Relaxed structures from a DFT study of a neutral C atom on N's site in H-covered GaN(0001)-2×2 with N adatoms

They can include metastable forms and reference structures, such as a clean host or a free molecule. Learned potentials proposed many of the starting structures, and made any amorphous part.

A slab (B3CF9Ga60H15N62, net moment 1 μB), relaxed in r2SCAN+rVV10 with the first 45 atoms held:
150
Lattice="11.0051 0 0 -5.5026 9.5307 0 0 0 27.5" pbc="T T F"
F 0.544 0.077 6
F 2.546 1.078 6
F 7.915 2.021 6
F 6.047 3.254 6
F 8.049 4.255 6
F 2.412 5.198 6
F 0.545 6.431 6
F 2.546 7.432 6
F -3.091 8.375 6
B 1.834 0 6.457
B 7.337 3.177 6.457
B 1.834 6.354 6.457
H 7.337 0 6.987
H -0.917 1.588 6.987
H 4.586 1.588 6.987
H 1.834 3.177 6.987
H -0.917 4.765 6.987
H 4.585 4.765 6.987
H -3.668 6.354 6.987
H -0.917 7.942 6.987
H 4.585 7.942 6.987
N 1.834 0 7.997
N 7.337 0 7.997
N -0.917 1.588 7.997
N 4.586 1.588 7.997
N 1.834 3.177 7.997
N 7.337 3.177 7.997
N -0.917 4.765 7.997
N 4.585 4.765 7.997
N -3.668 6.354 7.997
N 1.834 6.354 7.997
N -0.917 7.942 7.997
N 4.585 7.942 7.997
Ga 3.668 0 8.635
Ga 9.171 0 8.635
Ga 0.917 1.588 8.635
Ga 6.42 1.588 8.635
Ga -1.834 3.177 8.635
Ga 3.668 3.177 8.635
Ga 0.917 4.765 8.635
Ga 6.42 4.765 8.635
Ga -1.834 6.354 8.635
Ga 3.668 6.354 8.635
Ga -4.585 7.942 8.635
Ga 0.917 7.942 8.635
N 3.676 0.007 10.58
N 9.169 0 10.57
N 0.902 1.58 10.566
N 6.421 1.585 10.578
N -1.826 3.184 10.58
N 3.676 3.177 10.558
N 0.912 4.76 10.572
N 6.417 4.774 10.586
N -1.833 6.359 10.571
N 3.673 6.354 10.581
N 0.914 7.947 10.588
N 6.415 7.937 10.579
Ga 7.337 0.005 11.233
Ga 4.59 1.597 11.233
Ga 10.079 1.592 11.226
Ga 1.831 3.155 11.23
Ga 7.34 3.178 11.218
Ga -0.912 4.771 11.236
Ga 4.579 4.764 11.237
Ga 1.833 6.343 11.223
Ga -3.667 6.361 11.233
Ga -0.922 7.949 11.235
Ga 4.584 7.941 11.227
Ga -3.667 9.53 11.209
N 1.84 0.008 13.166
N 7.348 0.014 13.177
N 4.618 1.595 13.172
N 10.057 1.595 13.174
C 1.872 3.241 13.19
N 7.347 3.182 13.171
N -0.943 4.8 13.174
N 4.599 4.785 13.182
N -3.662 6.387 13.177
N 1.835 6.355 13.178
N -0.93 7.96 13.181
N 4.583 7.952 13.168
Ga 3.682 0.039 13.83
Ga 0.879 1.573 13.784
Ga 6.423 1.601 13.835
Ga -1.83 3.213 13.832
Ga 6.433 4.781 13.789
Ga -1.835 6.369 13.842
Ga 3.672 6.367 13.835
Ga 0.913 7.955 13.79
Ga 6.401 7.953 13.832
Ga 3.668 9.519 13.838
Ga 3.699 3.174 13.856
Ga 0.872 4.779 13.876
N 0.925 1.618 15.698
N 6.432 4.792 15.706
N 0.925 7.968 15.706
N 3.692 0.048 15.787
N 9.194 0.001 15.79
N 6.408 1.61 15.791
N -1.816 3.228 15.789
N 3.712 3.176 15.822
N 0.881 4.807 15.83
N -1.818 6.36 15.796
N 3.687 6.398 15.793
N 6.399 7.971 15.785
Ga 1.841 0.041 16.371
Ga 7.335 0.007 16.379
Ga -0.898 1.62 16.374
Ga 1.843 3.198 16.369
Ga 7.333 3.219 16.379
Ga 4.621 4.792 16.388
Ga -3.672 6.364 16.379
Ga 1.831 6.402 16.391
Ga -0.89 7.967 16.378
Ga 4.602 1.61 16.543
Ga 4.592 7.965 16.534
Ga -0.92 4.795 16.553
N 1.823 0.069 18.271
N -0.863 1.619 18.274
N 1.823 3.169 18.275
N 7.324 3.243 18.282
N 4.643 4.799 18.291
N 7.323 6.347 18.28
N 1.824 6.426 18.293
N -0.864 7.971 18.281
N 1.823 9.521 18.28
N 4.598 1.614 18.728
N -0.913 4.795 18.731
N 4.596 7.973 18.72
Ga 9.1 0.172 19.046
Ga 0.928 1.62 19.012
Ga 3.596 3.349 19.049
Ga 1.093 4.794 19.05
Ga 6.433 4.795 19.024
Ga -4.412 7.974 19.046
Ga 0.925 7.975 19.025
Ga -1.907 9.417 19.05
Ga 6.597 1.616 19.052
Ga 9.096 3.062 19.053
Ga 3.595 6.238 19.059
Ga -1.911 6.53 19.052
N 8.27 1.615 20.262
N 2.758 4.788 20.267
N -2.748 7.979 20.261
H 0.926 1.612 20.587
H 6.447 4.795 20.6
H 0.917 7.986 20.601
H 8.275 1.614 21.278
H 2.756 4.783 21.283
H -2.751 7.984 21.277
